Relaxed point defects in LiAl5Se2As4 (Pmc21)

Each is one defect in a periodic cell, named by the atoms that it adds and removes. Nearby atoms may have rearranged, and its site needn't be the most stable one. Unless it was free, the lattice is the bulk crystal's, which may come from another functional.

Ge in place of one As atom (Al40As31GeLi8Se16, charge +1, atomic moments summing to 1.1 μB), relaxed in r2SCAN+rVV10:
96
Lattice="-7.9376 0 6.5661 7.9376 0 6.5661 0 21.0003 0" pbc="T T T"
Li 0.003 19.815 0.071
Se 1.986 2.407 2.418
As 0.001 5.885 2.404
As -1.98 9.354 2.437
As 1.985 9.359 2.438
As 0.002 12.826 2.427
As -1.984 16.299 2.419
As 1.985 16.298 2.418
Se -1.973 2.44 2.466
Se 0 19.728 2.608
Al -1.964 4.692 3.238
Al 1.985 4.657 3.194
Li -3.952 1.177 3.335
Li 0.009 1.179 3.35
Li 3.963 1.179 3.349
Al 0.007 8.177 3.25
Al -1.98 11.665 3.259
Al 1.985 11.666 3.26
Al 0 15.135 3.255
Al -1.984 18.554 3.362
Al 1.985 18.553 3.362
Ge 1.985 4.713 5.643
As -5.952 4.694 5.704
As -1.965 4.693 5.699
As 5.934 4.693 5.699
As -3.969 8.183 5.714
As 0.009 8.176 5.706
As 3.96 8.175 5.706
As -5.953 11.64 5.712
As -1.979 11.638 5.712
As 5.948 11.638 5.712
As 1.985 11.651 5.711
As -3.966 15.109 5.711
As -0.001 15.114 5.711
As 3.971 15.114 5.712
Se -5.952 18.551 5.75
Se -1.989 18.557 5.751
Se 1.985 18.554 5.751
Se 5.96 18.557 5.751
Se -3.959 1.259 5.861
Se 0.001 1.277 5.889
Se 3.971 1.276 5.889
Al -3.963 5.869 6.521
Al 1.985 9.35 6.544
Al -3.969 12.806 6.541
Al 0 12.813 6.541
Al 3.969 12.814 6.541
Al -5.953 16.294 6.521
Al -1.984 16.299 6.521
Al 1.985 16.296 6.52
Al 5.953 16.299 6.521
Al -5.952 2.422 6.608
Al -1.994 2.439 6.646
Al 5.965 2.439 6.646
Al -0.008 5.878 6.589
Al 3.977 5.878 6.59
Al -5.953 9.34 6.554
Al -1.987 9.334 6.553
Al 5.956 9.334 6.553
Li -3.971 19.815 6.637
Li 0.001 19.804 6.633
Li 3.97 19.804 6.634
Al 1.986 2.42 6.686
Se -1.992 2.44 9.032
As -3.968 5.885 8.97
As -0.014 5.896 9.028
As 3.984 5.895 9.028
As -1.988 9.355 9.003
As 1.985 9.36 8.997
As -3.97 12.826 8.993
As -0.002 12.823 8.995
As 3.971 12.824 8.995
As -1.984 16.3 8.985
As 1.985 16.296 8.985
Se 1.986 2.446 9.066
Se -3.968 19.728 9.173
Se 0.002 19.725 9.165
Se 3.968 19.725 9.166
Al -2.003 4.692 9.804
Al 1.985 4.709 9.815
Al -3.975 8.178 9.816
Al 0.002 8.203 9.833
Al 3.967 8.203 9.833
Al -1.988 11.665 9.825
Al 1.985 11.667 9.824
Al -3.968 15.135 9.821
Al -0.001 15.132 9.82
Al 3.97 15.132 9.82
Li -0.013 1.176 9.901
Al -1.983 18.554 9.928
Al 1.985 18.552 9.927
As 0.001 8.183 12.28
As -0.001 15.109 12.277
Se -0.008 1.258 12.427
Al -0.005 5.868 13.086
Al 0.001 12.807 13.107

Ge in place of one As atom (Al80As63GeLi16Se32, charge -1), relaxed in r2SCAN+rVV10:
192
Lattice="-7.9376 0 13.1322 7.9376 0 13.1322 0 21.0003 0" pbc="T T T"
Li 0.001 19.811 0.072
As -0.017 5.881 2.422
As 0.007 12.851 2.422
Se 0 19.749 2.615
Al 0.042 8.211 3.232
Al -0.006 15.138 3.243
Li 0 1.201 3.353
Al -1.986 18.566 3.363
Al 1.985 18.56 3.362
As -1.983 4.689 5.695
As 1.984 4.696 5.694
As -0.011 8.162 5.705
As -1.978 11.639 5.691
As 1.985 11.655 5.712
As -0.002 15.117 5.705
Se -1.985 18.558 5.753
Se 1.984 18.558 5.753
Se 0.001 1.258 5.896
Al -0.001 5.872 6.529
Al -1.979 9.333 6.526
Al 1.985 9.334 6.506
Al 0.004 12.806 6.532
Al -1.984 16.293 6.517
Al 1.985 16.292 6.515
Al -1.983 2.446 6.644
Al 1.984 2.452 6.64
Li -3.971 19.808 6.639
Li 0 19.811 6.639
Li 3.969 19.811 6.638
Se -1.985 2.446 9.034
Se 1.984 2.449 9.032
As -3.968 5.883 8.974
As -0.001 5.884 8.989
As 3.97 5.884 8.989
As -1.982 9.364 8.98
As 1.985 9.359 8.973
As -3.963 12.833 8.974
As -0.002 12.83 8.99
As 3.972 12.83 8.99
As -1.984 16.311 8.985
As 1.985 16.307 8.984
Se -3.97 19.744 9.181
Se 0.001 19.742 9.182
Se 3.969 19.742 9.182
Al -1.986 4.71 9.802
Al 1.985 4.711 9.801
Al -3.962 8.189 9.804
Al 0.002 8.196 9.808
Al 3.967 8.195 9.809
Al -1.987 11.662 9.819
Al 1.985 11.658 9.81
Al -3.968 15.131 9.811
Al 0 15.131 9.813
Al 3.97 15.131 9.814
Li -3.97 1.196 9.921
Li 0.001 1.196 9.918
Li 3.968 1.196 9.917
Al -5.953 18.558 9.931
Al -1.985 18.559 9.93
Al 1.985 18.556 9.929
Al 5.955 18.559 9.93
As -3.974 8.171 12.242
As -5.953 11.637 12.24
As -5.953 4.697 12.267
As -1.988 4.69 12.267
As 1.985 4.691 12.266
As 5.957 4.69 12.267
As -0.003 8.172 12.264
As 3.973 8.172 12.265
As -1.992 11.638 12.273
As 1.985 11.641 12.268
As 5.961 11.638 12.273
As -3.968 15.111 12.269
As -0.001 15.114 12.272
As 3.971 15.114 12.273
Se -5.953 18.555 12.319
Se -1.984 18.556 12.319
Se 1.985 18.553 12.319
Se 5.953 18.556 12.319
Se -3.97 1.259 12.462
Se 0.001 1.258 12.458
Se 3.967 1.257 12.458
Al -3.969 5.881 13.099
Al -0.003 5.868 13.09
Al 3.972 5.869 13.091
Al -5.953 9.337 13.133
Al -1.999 9.326 13.1
Al 1.985 9.332 13.092
Al 5.968 9.326 13.101
Al -3.984 12.8 13.102
Al -0.005 12.802 13.094
Al 3.974 12.802 13.095
Al -5.953 16.289 13.083
Al -1.987 16.292 13.084
Al 1.985 16.289 13.084
Al 5.957 16.292 13.084
Al -1.984 2.442 13.21
Al 1.985 2.443 13.208
Al 5.952 2.442 13.21
Al -5.953 2.45 13.213
Li -3.969 19.811 13.205
Li 0.001 19.81 13.203
Li 3.968 19.81 13.203
As -0.002 5.884 15.549
As 3.971 5.884 15.549
Ge -5.95 9.367 15.547
As 1.985 9.355 15.546
As -0.004 12.828 15.55
As -1.98 16.323 15.55
As 5.95 16.322 15.55
Se -1.972 2.429 15.598
Se 1.984 2.446 15.597
Se 5.941 2.429 15.598
Se -5.953 2.45 15.6
As -3.952 5.88 15.554
As -1.979 9.346 15.552
As 5.95 9.346 15.552
As 3.974 12.828 15.55
As -3.974 12.852 15.554
As -5.953 16.315 15.55
As 1.985 16.309 15.551
Se -3.968 19.749 15.748
Se 0.004 19.747 15.745
Se 3.965 19.747 15.746
Al -5.954 4.725 16.351
Al -1.988 4.697 16.357
Al 1.984 4.712 16.357
Al 5.957 4.697 16.358
Al -4.006 8.209 16.366
Al -0.001 8.197 16.368
Al 3.972 8.197 16.368
Al -5.952 11.629 16.37
Al -2.001 11.655 16.361
Al 1.985 11.66 16.37
Al 5.971 11.654 16.361
Al -3.962 15.14 16.375
Al -0.003 15.132 16.373
Al 3.972 15.132 16.372
Li -3.969 1.201 16.485
Li 0.009 1.191 16.491
Li 3.96 1.192 16.492
Al -1.982 18.566 16.495
Al 1.985 18.558 16.494
As -1.985 4.688 18.827
As 1.984 4.691 18.824
As -3.957 8.162 18.837
As 0.002 8.172 18.827
As 3.968 8.171 18.826
As -1.989 11.639 18.823
As 1.985 11.641 18.827
As -3.967 15.117 18.837
As -0.001 15.114 18.833
As 3.971 15.114 18.832
Se -1.983 18.559 18.886
Se 1.984 18.552 18.884
Se -3.97 1.259 19.028
Se 0 1.256 19.032
Se 3.969 1.257 19.032
Al 3.97 5.866 19.65
Al -1.985 16.294 19.649
Al 1.985 16.287 19.648
Al -3.967 5.871 19.661
Al -0.002 5.867 19.65
Al -1.988 9.333 19.659
Al 1.985 9.334 19.66
Al -3.972 12.806 19.664
Al -0.007 12.802 19.651
Al 3.976 12.802 19.651
Al -1.985 2.446 19.776
Al 1.984 2.446 19.776
Li 0.002 19.808 19.772
As -0.001 5.883 22.107
As -1.986 9.364 22.113
As 1.985 9.359 22.113
As -0.004 12.833 22.107
As -1.985 16.311 22.117
As 1.985 16.31 22.116
Se -1.983 2.446 22.166
Se 1.985 2.45 22.165
Se 0.001 19.744 22.314
Al -1.983 4.71 22.934
Al 1.985 4.714 22.934
Al -0.006 8.189 22.936
Al 1.985 11.67 22.934
Al 0 15.132 22.943
Al -1.981 11.662 22.952
Li 0.002 1.197 23.053
As 0.006 8.17 25.374
As 0 15.112 25.401
Se 0.001 1.259 25.594
Al 0 5.88 26.231
Al 0.016 12.8 26.233

Ge in place of one As atom (Al80As63GeLi16Se32, atomic moments summing to 0.5 μB), relaxed in r2SCAN+rVV10:
192
Lattice="-7.9376 0 13.1322 7.9376 0 13.1322 0 21.0003 0" pbc="T T T"
Li 0 19.807 0.075
As -0.017 5.879 2.411
As -0.004 12.856 2.437
Se 0.001 19.75 2.617
Al -0.044 8.21 3.184
Li 0.002 1.199 3.349
Al 1.983 11.681 3.288
Al -0.009 15.154 3.254
Al -1.988 18.574 3.367
Al 1.984 18.566 3.368
As -1.983 4.685 5.687
As 1.984 4.688 5.686
As 0.002 8.178 5.671
As -1.984 11.645 5.709
As 1.984 11.675 5.742
As -0.004 15.127 5.713
Se -1.988 18.562 5.756
Se 1.984 18.563 5.757
Se 0.001 1.253 5.889
Al 0.002 5.87 6.503
Al -1.98 9.335 6.517
Al 1.985 9.348 6.508
Al -0.006 12.825 6.545
Al -1.987 16.302 6.524
Al 1.983 16.302 6.523
Al -1.982 2.436 6.637
Al 1.984 2.438 6.635
Li -3.972 19.81 6.641
Li -0.002 19.809 6.643
Li 3.97 19.81 6.642
Se -1.983 2.441 9.025
Se 1.984 2.446 9.024
As -3.968 5.873 8.976
As 0 5.889 8.968
As 3.969 5.888 8.968
As -1.979 9.363 8.982
As 1.984 9.363 8.973
As -3.976 12.831 9
As -0.004 12.84 9
As 3.971 12.841 9
As -1.988 16.313 8.991
As 1.984 16.313 8.989
Se -3.97 19.743 9.181
Se -0.001 19.741 9.184
Se 3.968 19.741 9.183
Al -1.979 4.7 9.788
Al 1.985 4.707 9.783
Al -3.96 8.177 9.792
Al 0.005 8.19 9.802
Al 3.963 8.189 9.802
Al -1.986 11.667 9.819
Al 1.984 11.666 9.812
Al -3.971 15.139 9.822
Al -0.002 15.144 9.821
Al 3.969 15.144 9.822
Li -3.967 1.191 9.917
Li 0.002 1.192 9.914
Li 3.966 1.192 9.913
Al -5.954 18.563 9.933
Al -1.987 18.563 9.933
Al 1.984 18.561 9.935
Al 5.954 18.563 9.934
As -5.953 4.682 12.259
As -1.975 4.672 12.254
As 1.985 4.682 12.252
As 5.943 4.672 12.255
As -3.944 8.146 12.253
As 0.003 8.161 12.258
As 3.964 8.162 12.258
As -5.954 11.604 12.315
As -1.985 11.641 12.275
As 1.984 11.638 12.27
As 5.953 11.641 12.275
As -3.971 15.106 12.281
As 0 15.118 12.278
As 3.967 15.117 12.279
Se -5.954 18.554 12.322
Se -1.987 18.553 12.321
Se 1.984 18.554 12.323
Se 5.955 18.552 12.321
Se 0.005 1.244 12.453
Se 3.965 1.244 12.453
Se -3.968 1.25 12.457
Al -3.957 5.841 13.087
Al 0.003 5.857 13.083
Al 3.966 5.858 13.084
Al -5.954 9.248 13.085
Al -1.973 9.334 13.092
Al 1.984 9.331 13.091
Al 5.94 9.334 13.092
Al -3.97 12.8 13.118
Al 0.002 12.81 13.097
Al 3.966 12.81 13.098
Al -5.954 16.294 13.091
Al -1.986 16.294 13.091
Al 1.984 16.296 13.093
Al 5.953 16.294 13.091
Al -5.953 2.433 13.205
Al -1.978 2.424 13.202
Al 1.985 2.431 13.199
Al 5.947 2.424 13.203
Li -3.969 19.806 13.208
Li -0.001 19.803 13.207
Li 3.969 19.803 13.207
As -3.951 5.879 15.544
As 0.002 5.884 15.543
As 3.967 5.884 15.544
As -1.935 9.372 15.544
As 1.984 9.364 15.546
As 5.902 9.374 15.543
Se -1.975 2.429 15.591
Se 1.985 2.444 15.589
Se 5.945 2.429 15.591
Se -5.952 2.453 15.593
Ge -5.955 9.394 15.597
As 0.003 12.841 15.554
As 3.965 12.84 15.555
As -3.965 12.855 15.57
As -5.954 16.317 15.556
As -1.978 16.327 15.556
As 1.983 16.318 15.559
As 5.947 16.327 15.556
Se -3.97 19.75 15.75
Se 0.003 19.751 15.747
Se 3.965 19.751 15.748
Al -5.953 4.72 16.349
Al -3.928 8.211 16.317
Al -1.976 4.69 16.352
Al 1.984 4.702 16.355
Al 5.946 4.69 16.351
Al 0.018 8.188 16.375
Al 3.95 8.188 16.374
Al -1.983 11.674 16.379
Al 1.984 11.667 16.38
Al 5.952 11.675 16.379
Al 0 15.142 16.384
Al 3.967 15.143 16.384
Al -3.96 15.153 16.386
Li -3.97 1.199 16.482
Li 0.009 1.192 16.487
Li 3.961 1.192 16.487
Al -1.982 18.574 16.499
Al 1.984 18.568 16.498
As -1.985 4.684 18.82
As 1.984 4.684 18.822
As -3.971 8.177 18.803
As 0.001 8.167 18.833
As 3.968 8.165 18.833
As -1.987 11.645 18.841
As 1.984 11.639 18.84
As -3.967 15.128 18.844
As -0.001 15.115 18.846
As 3.968 15.116 18.845
Se -1.981 18.562 18.888
Se 1.984 18.555 18.886
Se -3.97 1.254 19.022
Se 0 1.253 19.025
Se 3.969 1.255 19.025
Al -3.97 5.869 19.635
Al -0.001 5.858 19.648
Al 3.97 5.857 19.648
Al -1.99 9.335 19.65
Al 1.984 9.333 19.663
Al -3.964 12.826 19.677
Al 0.001 12.807 19.667
Al 3.966 12.808 19.667
Al -1.983 16.302 19.656
Al 1.984 16.296 19.655
Al -1.986 2.435 19.769
Al 1.984 2.435 19.772
Li 0.003 19.809 19.774
As -0.001 5.873 22.108
As -1.99 9.363 22.114
As 1.985 9.352 22.124
As 0.005 12.829 22.132
As -1.983 16.313 22.123
As 1.984 16.313 22.122
Se -1.986 2.441 22.157
Se 1.984 2.438 22.16
Se 0 19.743 22.315
Al -1.99 4.7 22.921
Al 1.985 4.696 22.926
Al -0.009 8.177 22.924
Li -0.002 1.191 23.049
Al 1.984 11.65 22.967
Al -1.985 11.667 22.951
Al 0.001 15.139 22.953
As -0.025 8.145 25.384
As 0.001 15.108 25.412
Se 0 1.251 25.589
Al -0.011 5.841 26.218
Al 0 12.802 26.25
